Relaxed structures: amorphous Ge40As27Te33

A learned potential made each cell by melting and quenching, and DFT then relaxed it at 0 K.

A cell of the glass, with its volume free (As26Ge39Te32), relaxed in r2SCAN+rVV10:
97
Lattice="14.0989 0 0 0 14.0989 0 0 0 14.0989" pbc="T T T"
Te 1.04 13.737 0.319
Ge 3.567 0.268 0.494
Te 10.674 2.338 0.462
Ge 2.308 3.598 0.488
Te 10.917 12.58 0.492
As 6.766 11.909 0.606
Te 0.289 9.945 0.676
Ge 11.782 10.059 0.664
As 2.513 6.026 0.914
As 7.837 9.107 1.024
Te 7.206 0.329 1.219
Te 14.064 5.817 1.614
As 5.548 8.549 1.76
Te 6.788 4.247 2.126
Te 10.619 5.699 2.157
As 4.258 1.385 2.613
Ge 9.35 8.004 2.573
Ge 0.195 8.204 2.618
Te 3.491 11.501 2.737
Te 1.884 2.475 2.857
Ge 9.82 1.639 2.957
Ge 5.618 6.415 3.026
As 10.908 9.844 2.957
As 3.245 5.635 3.273
Ge 9.01 3.972 3.493
Te 13.653 12.361 3.747
Ge 5.467 10.01 3.813
Te 2.404 8.025 4.019
As 7.549 11.43 3.952
Te 12.173 2.389 4.14
As 12.456 8.471 4.241
Ge 4.115 13.57 4.158
Ge 8.69 7.97 4.947
As 10.283 13.273 4.877
Te 6.926 1.421 5.319
Ge 6.199 12.959 5.33
As 12.555 0.025 5.366
Te 6.498 6.717 5.52
Ge 12.877 10.529 5.539
Ge 8.472 10.232 5.926
As 8.942 4.31 5.97
Te 10.482 6.407 6.059
Ge 4.677 8.962 6.075
Te 2.764 0.473 6.21
Te 2.364 10.818 6.188
Ge 9.334 0.862 6.423
Te 4.436 4.122 6.384
Ge 10.664 11.393 6.425
Ge 10.905 2.858 6.629
As 0.354 7.591 7.161
Ge 5.012 1.718 7.397
Te 0.609 3.414 7.405
As 0.255 10.05 7.524
As 6.485 10.171 7.519
Ge 5.978 12.604 7.833
As 2.65 7.302 7.885
Ge 2.673 4.824 8.138
Ge 3.189 12.511 8.062
As 12.064 5.096 8.676
Te 8.632 13.796 8.712
Te 12.622 0.092 8.77
Ge 10.825 12.212 8.767
Te 11.164 8.732 8.987
Ge 13.249 7.159 9.27
Ge 0.965 12.935 9.348
Te 6.391 6.757 9.515
As 13.513 3.432 9.74
Ge 6.058 9.419 9.909
As 10.109 5.44 10.176
Ge 2.544 7.976 10.27
As 3.282 4.036 10.387
Ge 3.575 10.313 10.39
Te 2.445 0.699 10.518
As 10.256 3.03 10.727
Ge 11.107 10.685 10.842
Ge 4.201 6.264 10.95
As 8.217 9.986 11.099
Ge 1.013 4.679 11.178
Te 5.731 13.265 11.214
Te 13.765 11.565 11.341
As 0.473 7.145 11.369
Ge 12.55 14.032 11.569
Te 7.79 2.752 11.657
Ge 7.669 5.948 11.975
As 11.37 4.762 12.164
Ge 0.574 1.113 12.301
As 9.866 13.12 12.26
Ge 7.681 11.963 12.396
Ge 8.438 8.222 12.857
Te 3.725 10.074 13.035
Te 11.083 8.143 13.118
As 0.305 3.404 13.193
Ge 8.765 0.978 13.319
Te 5.33 6.185 13.29
Te 4.385 2.531 13.456
Ge 4.689 12.443 13.499
Ge 9.436 4.74 13.835

A cell of the glass, with its volume free (As28Ge41Te34), relaxed in r2SCAN+rVV10:
103
Lattice="14.4792 0 0 0 14.4792 0 0 0 14.4792" pbc="T T T"
Te 5.413 0.574 0.003
Ge 8.523 2.72 0.168
Te 10.524 4.49 0.378
Ge 12.579 8.748 0.369
Te 11.473 0.442 0.864
Te 13.781 5.517 1
Ge 0.72 12.546 1.101
Ge 6.229 11.584 1.213
Te 1.332 0.658 1.549
As 7.274 6.021 1.482
Te 8.671 12.494 1.652
Ge 4.835 6.251 1.805
As 4.505 13.25 1.799
As 0.159 9.249 1.878
Te 10.404 9.002 2.177
Ge 12.493 3.579 2.377
Te 3.961 8.609 2.644
Te 8.102 2.018 2.706
As 6.381 9.664 2.753
Ge 14.162 7.124 2.98
Te 4.256 3.926 3.087
Ge 7.031 4.316 3.29
As 12.646 12.114 3.458
Te 2.255 11.772 3.637
Ge 11.828 7.504 3.817
As 5.927 13.651 3.793
Te 0.625 3.539 4.005
Te 10.53 5.123 3.987
Ge 14.381 10.505 4.013
Ge 10.653 10.788 4.301
Ge 5.742 11.292 4.523
As 4.072 0.019 5.174
Te 10.771 0.637 5.186
Ge 0.145 5.904 5.154
Te 7.694 7.705 5.162
Ge 12.746 13.452 5.493
Ge 4.332 4.857 5.644
Ge 6.895 5.188 5.713
As 3.624 10.744 5.678
As 11.592 8.88 5.835
Te 2.643 6.866 5.889
Te 0.582 0.048 6.029
As 14.029 9.014 6.066
As 5.518 1.65 6.329
Ge 14.348 2.547 6.296
Ge 10.663 4.393 6.535
Te 7.595 11.482 6.478
Ge 11.948 2.335 6.689
As 3.475 2.933 6.941
As 3.628 12.826 6.953
Te 8.362 3.351 7.239
Ge 7.032 8.967 7.319
Te 11.854 12.233 7.629
Ge 0.737 6.318 7.847
As 4.718 9.397 8.089
Ge 13.665 10.413 8.106
Ge 5.765 12.697 8.134
As 0.836 3.773 8.221
Te 11.697 6.098 8.17
Ge 6.3 0.631 8.483
Ge 8.767 1.146 8.95
As 5.956 5.483 8.918
Ge 4.257 3.698 9.149
Te 8.708 8.432 9.18
Te 11.842 1.896 9.292
Ge 13.153 4.182 9.34
Ge 4.267 7.283 9.341
Te 1.462 11.043 9.295
Te 2.539 0.493 9.824
As 5.373 10.957 9.861
Te 12.338 9.158 10.049
Te 9.072 12.809 10.043
As 2.034 6.675 10.057
As 4.903 1.595 10.327
Ge 7.802 10.467 10.56
As 2.478 4.373 10.708
As 9.684 4.222 10.803
As 8.032 2.43 11.014
As 12.593 11.458 11.325
Ge 5.903 5.621 11.389
Te 13.435 5.096 11.737
Te 5.14 8.166 11.733
Ge 0.478 10.741 11.73
Te 13.769 0.233 12.134
Ge 1.955 0.221 12.352
Te 8.351 5.873 12.445
As 5.943 13.375 12.443
Ge 11.457 3.472 12.536
Ge 8.406 13.597 12.462
Ge 4.264 4.06 12.606
As 9.425 1.303 12.722
Te 0.607 8.379 12.794
As 7.92 9.865 13.018
Te 2.211 12.153 13.268
As 5.798 11.047 13.379
Ge 3.191 8.61 13.735
As 11.826 11.127 13.671
Ge 9.375 11.726 13.716
Ge 2.828 1.8 14.146
Ge 13.115 2.168 14.074
Ge 6.723 4.366 14.131
Te 3.112 5.905 14.308
Ge 13.106 13.204 14.32

A cell of the glass, with its volume free (As26Ge39Te32), relaxed in r2SCAN+rVV10:
97
Lattice="14.1485 0 0 0 14.1485 0 0 0 14.1485" pbc="T T T"
As 0.249 2.27 0.236
Te 5.531 7.649 0.186
As 11.2 14.109 0.19
Te 10.143 3.896 0.352
Te 11.254 10.004 0.391
Te 2.841 4.792 0.567
Te 4.626 11.632 0.905
As 0.186 12.109 1.114
Ge 13.38 0.217 1.18
Ge 10.146 1.615 1.628
Ge 10.668 12.193 1.659
Ge 2.507 12.826 1.66
Te 6.719 4.117 1.8
Te 9.205 8.403 1.771
As 8.177 12.108 1.956
Te 2.841 1.211 2.133
Te 7.743 0.579 2.295
As 13.241 7.703 2.822
Ge 7.182 6.51 2.901
Te 2.981 8.521 2.977
Te 13.903 4.213 3.187
Ge 11.689 5.813 3.684
Ge 4.574 10.833 3.758
Te 13.048 0.365 3.885
As 11.031 2.029 3.915
Ge 11.776 12.019 3.854
Ge 4.898 6.953 3.983
Te 3.492 4.695 4.144
Te 2.118 12.048 4.218
Ge 12.409 9.493 4.334
Ge 0.894 7.67 4.462
Ge 3.316 0.258 4.636
Ge 9.038 0.709 4.772
Te 5.811 13.595 4.859
Te 7.964 5.164 5.1
Te 9.531 12.313 5.214
Te 10.077 8.734 5.31
Ge 6.812 1.946 5.54
Ge 1.627 5.704 5.73
Ge 14.115 3.816 5.849
As 2.112 2.007 5.972
Ge 4.394 3.109 6.118
As 14.144 9.3 6.103
Ge 5 7.631 6.346
Te 11.892 5.514 6.464
Te 5.064 10.184 6.713
As 7.325 6.957 6.923
Ge 2.397 10.991 7.209
Ge 3.067 6.654 7.544
Ge 12.793 7.75 7.487
Te 13.354 12.322 7.492
As 10.923 9.418 7.705
Te 3.587 13.364 7.761
As 6.782 1.609 8.078
As 13.665 0.655 8.226
As 4.188 4.507 8.198
Ge 1.983 1.184 8.325
Ge 6.522 5.29 8.501
As 8.203 3.537 8.616
Te 7.662 12.166 8.635
As 8.814 0.357 8.667
As 9.087 8.466 9.082
Ge 2.017 7.927 9.422
As 13.93 6.921 9.522
As 2.247 10.414 9.667
Ge 13.956 11.035 9.706
Ge 3.935 2.535 9.872
As 10.385 6.602 10.098
As 5.552 12.531 10.165
Ge 13.258 0.53 10.645
Ge 13.168 8.885 10.739
Te 11.828 2.721 10.781
Te 1.539 3.501 10.774
Te 6.49 6.44 10.806
Te 5.748 9.851 10.761
As 9.843 10.146 10.773
As 8.844 0.882 11.106
As 8.03 3.215 11.052
As 3.275 6.931 11.293
As 12.648 12.4 11.38
Ge 5.57 3.473 11.71
As 11.087 8.232 11.826
Ge 8.884 5.714 11.948
Ge 6.78 13.9 11.877
Ge 0.885 1.316 12.171
Ge 7.936 9.875 12.291
Te 2.596 13.51 12.33
Ge 1.697 5.539 12.539
Ge 3.727 9.103 12.653
Te 0.601 9.375 12.835
Ge 0.431 12.002 12.836
Ge 12.425 3.402 13.278
Te 13.31 5.88 13.299
Te 5.343 1.301 13.369
Te 8.352 12.264 13.387
Ge 8.096 7.767 13.603
Ge 5.325 4.983 13.847

A cell of the glass, with its volume free (As28Ge41Te34), relaxed in r2SCAN+rVV10:
103
Lattice="14.4049 0 0 0 14.4049 0 0 0 14.4049" pbc="T T T"
Ge 10.762 8.009 0.217
Te 6.137 12.498 0.159
Te 2.199 0.549 0.296
Te 9.831 10.474 0.317
As 13.311 12.384 0.311
As 0.598 8.384 0.442
Te 11.377 1.188 0.682
Ge 0.38 2.499 0.724
As 9.004 14.365 0.705
Ge 6.666 3.849 0.797
Te 12.776 5.127 0.925
As 2.599 11.692 0.868
Ge 7.147 7.801 1.456
Ge 3.881 9.649 1.575
Te 2.403 4.302 1.694
Te 9.235 4.34 1.852
Ge 9.401 6.986 2.099
Te 5.414 6.061 2.259
As 6.244 9.959 2.444
Ge 8.201 0.734 2.92
Te 6.007 2.158 2.874
As 1.297 12.039 2.918
Ge 11.827 0.587 3.205
Ge 13.378 6.241 3.175
As 2.517 8.275 3.172
Te 12.658 8.79 3.193
Te 14.318 1.467 3.544
Ge 1.458 5.933 3.546
As 7.673 12.857 3.648
Ge 0.616 9.794 3.681
Ge 7.514 4.875 3.91
Te 11.886 12.467 3.857
As 3.349 11.9 4.336
As 9.961 1.762 4.426
Te 9.253 7.021 4.683
As 6.077 9.139 4.796
Ge 3.693 9.494 4.936
Te 12.004 5.061 5.055
Ge 9.636 12.78 5.122
Ge 13.97 3.376 5.435
As 6.073 13.474 5.36
Te 1.972 4.414 5.662
Ge 7.917 3.308 5.991
As 0.619 10.214 6.172
Te 8.995 10.546 6.351
Ge 6.388 11.148 6.369
As 9.912 0.366 6.474
Ge 2.175 12.195 6.492
Ge 7.479 0.828 6.581
As 2.483 8.742 6.897
Ge 1.136 0.167 7.028
Te 3.66 1.458 7.174
Te 5.915 4.808 7.186
Te 11.775 8.327 7.219
Te 13.144 1.959 7.538
Te 9.866 3.952 7.753
As 8.083 7.923 8.236
Ge 13.648 9.883 8.376
As 3.017 10.65 8.354
Te 12.254 12.26 8.447
Ge 7.998 5.504 8.717
Ge 5.475 11.141 8.747
Ge 10.039 10.925 8.824
Ge 5.164 2.871 8.918
Ge 4.495 13.884 9.012
Te 6.967 0.861 9.201
As 10.256 8.469 9.362
Te 0.929 13.449 9.424
Te 0.113 7.196 9.842
Ge 6.397 8.961 9.794
Ge 14.08 2.723 9.96
As 1.655 4.208 10.245
Te 4.539 7.131 10.226
As 11.508 0.355 10.421
As 12.182 4.343 10.368
Te 8.455 12.388 10.416
Ge 2.046 8.993 10.79
Ge 3.684 2.99 10.96
Te 7.696 4.169 10.98
Ge 13.888 0.501 11.154
Te 3.685 0.416 11.524
Te 3.692 11.542 11.51
Te 12.616 9.654 11.63
As 0.575 10.881 11.638
Te 10.986 2.58 11.914
Ge 13.55 5.833 11.85
As 7.498 9.546 11.944
As 5.932 5.791 12.014
As 10.254 13.448 12.121
Ge 6.306 13.886 12.305
As 0.766 4.109 12.573
Te 9.659 6.428 12.806
As 4.508 4.038 13.047
Ge 5.447 10.467 13.019
Ge 2.25 7.88 13.069
Ge 11.611 11.591 13.114
Ge 7.325 7.529 13.345
Te 7.642 1.539 13.536
Ge 2.532 5.435 13.618
Ge 14.11 0.19 13.745
Ge 13.026 7.393 13.772
As 4.458 8.41 14.01
Ge 0.629 10.724 14.08

A cell of the glass, with its volume free (As26Ge39Te32), relaxed in r2SCAN+rVV10:
97
Lattice="14.072 0 0 0 14.072 0 0 0 14.072" pbc="T T T"
Ge 6.819 6.878 0.186
As 10.848 7.628 0.338
Ge 0.348 10.965 0.373
Te 12.117 13.944 0.65
Te 6.512 3.122 0.788
Ge 2.702 13.253 0.812
As 13.974 7.175 1
Ge 3.99 3.979 1.101
As 3.485 6.415 1.193
Te 12.252 3.683 1.266
Ge 0.766 3.649 1.595
Ge 9.609 13.719 1.673
Te 2.624 10.761 1.906
Ge 12.437 10.899 1.968
Ge 9.681 11.084 1.961
Te 6.578 10.647 2.128
As 1.444 5.912 2.437
Ge 6.96 6.056 2.541
Te 10.302 6.337 2.52
As 3.017 0.881 2.625
As 9.563 1.954 2.723
Te 13.494 8.675 3.069
Ge 7.036 13.571 3.291
As 0.951 1.964 3.394
As 4.572 6.231 3.399
Ge 7.245 8.367 3.45
As 4.449 3.754 3.548
As 9.693 8.591 3.791
Te 13.232 12.357 4.052
As 7.537 1.871 4.15
Ge 1.681 11.778 4.169
As 2.265 3.649 4.689
Te 11.303 1.639 4.798
As 2.9 13.801 4.774
Te 8.822 12.22 4.962
Ge 5.234 13.019 5.029
Te 8.605 4.873 5.372
As 2.388 9.846 5.484
Ge 6.09 8.682 5.634
Ge 8.941 0.641 5.711
As 12.895 5.31 5.751
Ge 9.442 7.364 5.902
Ge 4.714 10.702 5.865
Ge 10.918 3.929 6.151
Ge 2.336 6.696 6.27
As 4.917 6.684 6.535
As 5.505 2.624 6.612
As 3.033 2.419 6.741
Ge 11.688 7.067 6.828
Te 12.717 9.438 6.942
Te 5.735 0.095 7.426
Te 8.02 8.987 7.391
Ge 2.517 4.605 7.697
Ge 2.076 10.268 7.887
Te 0.136 14.048 7.963
As 8.665 0.96 8.14
Te 0.002 3.915 8.164
Te 4.556 10.78 8.493
As 7.534 5.586 8.632
Te 9.777 12.699 8.633
Te 10.835 2.769 8.742
Ge 5.876 3.735 8.858
Ge 4.491 7.105 8.943
Te 1.843 7.83 8.918
Ge 11.012 9.703 9.007
Ge 0.88 11.95 9.28
Te 11.476 6.774 9.481
Ge 0.715 1.882 9.791
As 3.85 4.795 9.758
Ge 9.538 4.903 9.909
Ge 11.775 13.722 10.191
Ge 6.531 7.016 10.447
Te 3.106 1.123 10.552
Te 12.817 11.137 10.634
Te 6.661 2.056 10.728
Te 6.929 12.066 10.713
As 8.578 8.299 11.005
Ge 2.394 12.778 11.15
Ge 13.402 4.835 11.459
Te 13.247 2.127 11.937
Ge 4.591 11.899 11.961
Ge 7.812 10.219 12.289
Ge 7.069 3.972 12.437
As 9.488 4.566 12.377
As 5.517 5.846 12.388
Te 1.818 5.144 12.508
Ge 10.695 13.427 12.553
Te 4.028 9.482 12.791
Ge 8.955 6.897 13.026
Te 0.391 8.773 13.005
As 0.902 13.061 13.16
Te 10.162 10.825 13.268
Te 8.556 0.558 13.467
Ge 12.347 5.744 13.714
As 2.175 2.89 13.798
Te 5.083 13.549 13.918
Ge 6.303 9.283 13.972

A cell of the glass, with its volume free (As28Ge41Te34), relaxed in r2SCAN+rVV10:
103
Lattice="14.3709 0 0 0 14.3709 0 0 0 14.3709" pbc="T T T"
Ge 10.848 8.6 0.065
Te 6.085 3.247 0.164
As 12.407 2.982 0.288
Ge 0.335 1.938 0.373
Ge 8.84 2.761 0.498
Ge 8.282 5.839 0.476
As 0.909 9.861 0.452
Ge 11.632 0.424 0.591
Te 2.306 3.556 1.005
As 4.067 13.74 0.971
Te 8.26 8.555 1.206
Te 11.467 11.162 1.389
Ge 4.248 1.78 1.546
Ge 13.967 5.268 1.543
As 6.438 13.263 1.563
Te 11.464 6.623 2.004
Te 0.314 0.18 2.263
Ge 13.659 10.155 2.354
As 5.975 10.962 2.505
Te 5.301 5.703 2.554
Te 3.347 10.935 2.719
Ge 8.586 1.754 2.783
Te 10.746 0.34 3.129
Te 1.231 6.924 3.059
Ge 13.244 7.966 3.413
Te 13.033 3.538 3.519
As 6.829 0.254 3.669
As 4.931 1.788 3.931
Ge 1.125 2.242 3.884
As 3.072 13.209 3.91
As 5.26 7.832 4.056
Ge 6.056 3.993 4.435
Te 8.671 3.757 4.487
Te 0.128 11.628 4.489
Te 10.341 9.979 4.806
As 7.57 7.788 4.881
As 6.63 11.541 4.854
Ge 1.771 9.349 5.238
Ge 12.834 7.329 5.746
Ge 4.533 12.506 5.674
Ge 13.147 4.852 5.821
As 3.939 6.996 5.943
Ge 12.279 11.293 6.007
Te 0.97 0.618 6.253
As 10.562 7.883 6.375
As 7.077 9.643 6.36
As 8.899 12.897 6.435
Te 1.271 4.746 6.51
Ge 3.319 2.128 6.565
Ge 5.626 5.282 6.575
Ge 8.011 6.111 6.813
As 11.347 13.484 6.797
Ge 4.924 0.123 7.094
Te 7.547 0.85 7.144
Te 11.694 3.076 7.128
As 0.216 8.364 7.109
Te 3.152 10.784 7.228
Ge 4.93 8.803 7.308
As 13.313 10.256 8.021
Ge 13.868 1.999 8.068
Ge 11.355 8.834 8.502
Ge 8.5 11.899 8.686
Ge 4.943 4.377 8.772
Ge 0.689 4.013 9.004
Ge 7.689 7.567 8.951
As 11.76 12.635 9.074
Te 2.966 2.646 9.332
Ge 0.48 6.664 9.426
Ge 9.139 9.568 9.407
As 4.73 13.964 9.448
Ge 13.28 0.102 9.606
Te 12.116 6.562 9.555
Te 6.013 11.661 9.636
As 5.419 8.3 9.691
Te 1.154 13.134 9.676
As 3.907 6.363 9.832
Ge 6.931 0.691 9.891
As 8.712 3.98 9.917
Ge 6.473 3.11 10.249
Te 9.644 13.632 10.303
Te 2.233 9.587 10.697
Ge 8.353 6.17 10.907
Ge 0.717 11.443 11.635
Te 12.694 10.275 11.753
Ge 1.077 7.506 11.9
As 12.776 0.578 11.97
Te 12.338 3.254 12.007
Te 9.083 10.106 11.995
Ge 4.467 5.699 12.144
As 4.823 3.2 12.208
Ge 9.584 3.302 12.255
Te 0.963 0.941 12.439
Ge 6.58 12.405 12.416
Te 4.428 14.086 12.725
Te 10.247 6.143 12.82
As 6.748 6.457 12.77
Ge 7.102 8.838 13.216
As 13.691 8.518 13.418
Te 5.076 10.378 13.424
Te 9.288 0.465 13.602
Ge 12.622 12.568 13.696
Te 2.813 6.831 13.807
As 0.807 12.192 14.004
